Relaxed structures: MgScAu

In MgScAu, every Mg atom was replaced by Ca, Cd or Hg. Each began in the structure of MgScAu, and the atoms and the lattice relaxed within its symmetry.

MgScAu (P-62m), relaxed in r2SCAN:
{"group": "P-62m", "cell": {"a": 7.329, "c": 3.887}, "sites": [["Au", "1a", 0, 0, 0], ["Au", "2d", "1/3", "2/3", 0.5], ["Mg", "3g", 0, 0.7456, 0.5], ["Sc", "3f", 0, 0.4092, 0]]}

MgScAu (P-62m), relaxed in PBEsol:
{"group": "P-62m", "cell": {"a": 7.314, "c": 3.831}, "sites": [["Au", "1a", 0, 0, 0], ["Au", "2d", "1/3", "2/3", 0.5], ["Mg", "3g", 0, 0.7437, 0.5], ["Sc", "3f", 0, 0.4081, 0]]}

MgScAu (P-62m), relaxed in r2SCAN+SOC:
{"group": "P-62m", "cell": {"a": 7.308, "c": 3.877}, "sites": [["Au", "1a", 0, 0, 0], ["Au", "2d", "1/3", "2/3", 0.5], ["Mg", "3g", 0, 0.7456, 0.5], ["Sc", "3f", 0, 0.4097, 0]]}

MgScAu (P-62m), relaxed in HSE06:
{"group": "P-62m", "cell": {"a": 7.378, "c": 3.869}, "sites": [["Au", "1a", 0, 0, 0], ["Au", "2d", "1/3", "2/3", 0.5], ["Mg", "3g", 0, 0.7448, 0.5], ["Sc", "3f", 0, 0.4091, 0]]}

CaScAu (P-62m), unstable to distortion according to a learned potential, relaxed in PBEsol:
{"group": "P-62m", "cell": {"a": 7.373, "c": 4.547}, "sites": [["Au", "1a", 0, 0, 0], ["Au", "2d", "1/3", "2/3", 0.5], ["Ca", "3g", 0, 0.7404, 0.5], ["Sc", "3f", 0, 0.4125, 0]]}

CaScAu (P-62m), unstable to distortion according to a learned potential, relaxed in r2SCAN+SOC:
{"group": "P-62m", "cell": {"a": 7.415, "c": 4.583}, "sites": [["Au", "1a", 0, 0, 0], ["Au", "2d", "1/3", "2/3", 0.5], ["Ca", "3g", 0, 0.7401, 0.5], ["Sc", "3f", 0, 0.4124, 0]]}

CaScAu (P-62m), unstable to distortion according to a learned potential, relaxed in HSE06:
{"group": "P-62m", "cell": {"a": 7.434, "c": 4.674}, "sites": [["Au", "1a", 0, 0, 0], ["Au", "2d", "1/3", "2/3", 0.5], ["Ca", "3g", 0, 0.7402, 0.5], ["Sc", "3f", 0, 0.4135, 0]]}

CdScAu (P-62m), relaxed in PBEsol:
{"group": "P-62m", "cell": {"a": 7.739, "c": 3.367}, "sites": [["Au", "1a", 0, 0, 0], ["Au", "2d", "1/3", "2/3", 0.5], ["Cd", "3g", 0, 0.7179, 0.5], ["Sc", "3f", 0, 0.3914, 0]]}

CdScAu (P-62m), relaxed in r2SCAN+SOC:
{"group": "P-62m", "cell": {"a": 7.74, "c": 3.449}, "sites": [["Au", "1a", 0, 0, 0], ["Au", "2d", "1/3", "2/3", 0.5], ["Cd", "3g", 0, 0.7209, 0.5], ["Sc", "3f", 0, 0.3948, 0]]}

CdScAu (P-62m), relaxed in HSE06:
{"group": "P-62m", "cell": {"a": 7.809, "c": 3.434}, "sites": [["Au", "1a", 0, 0, 0], ["Au", "2d", "1/3", "2/3", 0.5], ["Cd", "3g", 0, 0.7198, 0.5], ["Sc", "3f", 0, 0.3939, 0]]}

HgScAu (P-62m), relaxed in PBEsol:
{"group": "P-62m", "cell": {"a": 7.779, "c": 3.333}, "sites": [["Au", "1a", 0, 0, 0], ["Au", "2d", "1/3", "2/3", 0.5], ["Hg", "3g", 0, 0.7114, 0.5], ["Sc", "3f", 0, 0.386, 0]]}

HgScAu (P-62m), relaxed in r2SCAN+SOC:
{"group": "P-62m", "cell": {"a": 7.78, "c": 3.391}, "sites": [["Au", "1a", 0, 0, 0], ["Au", "2d", "1/3", "2/3", 0.5], ["Hg", "3g", 0, 0.7121, 0.5], ["Sc", "3f", 0, 0.3869, 0]]}

HgScAu (P-62m), relaxed in HSE06:
{"group": "P-62m", "cell": {"a": 7.835, "c": 3.392}, "sites": [["Au", "1a", 0, 0, 0], ["Au", "2d", "1/3", "2/3", 0.5], ["Hg", "3g", 0, 0.7124, 0.5], ["Sc", "3f", 0, 0.3877, 0]]}

CdScAu (P-62m), held on the lattice of MgScAu, relaxed in r2SCAN:
{"group": "P-62m", "cell": {"a": 7.329, "c": 3.887}, "sites": [["Au", "1a", 0, 0, 0], ["Au", "2d", "1/3", "2/3", 0.5], ["Cd", "3g", 0, 0.7389, 0.5], ["Sc", "3f", 0, 0.4078, 0]]}

CdScAu (P-62m), held on the lattice of MgScAu, relaxed in PBEsol:
{"group": "P-62m", "cell": {"a": 7.315, "c": 3.83}, "sites": [["Au", "1a", 0, 0, 0], ["Au", "2d", "1/3", "2/3", 0.5], ["Cd", "3g", 0, 0.7374, 0.5], ["Sc", "3f", 0, 0.4065, 0]]}

CdScAu (P-62m), held on the lattice of MgScAu, relaxed in r2SCAN+SOC:
{"group": "P-62m", "cell": {"a": 7.308, "c": 3.876}, "sites": [["Au", "1a", 0, 0, 0], ["Au", "2d", "1/3", "2/3", 0.5], ["Cd", "3g", 0, 0.7386, 0.5], ["Sc", "3f", 0, 0.4078, 0]]}

CdScAu (P-62m), held on the lattice of MgScAu, relaxed in HSE06:
{"group": "P-62m", "cell": {"a": 7.378, "c": 3.869}, "sites": [["Au", "1a", 0, 0, 0], ["Au", "2d", "1/3", "2/3", 0.5], ["Cd", "3g", 0, 0.7387, 0.5], ["Sc", "3f", 0, 0.4083, 0]]}
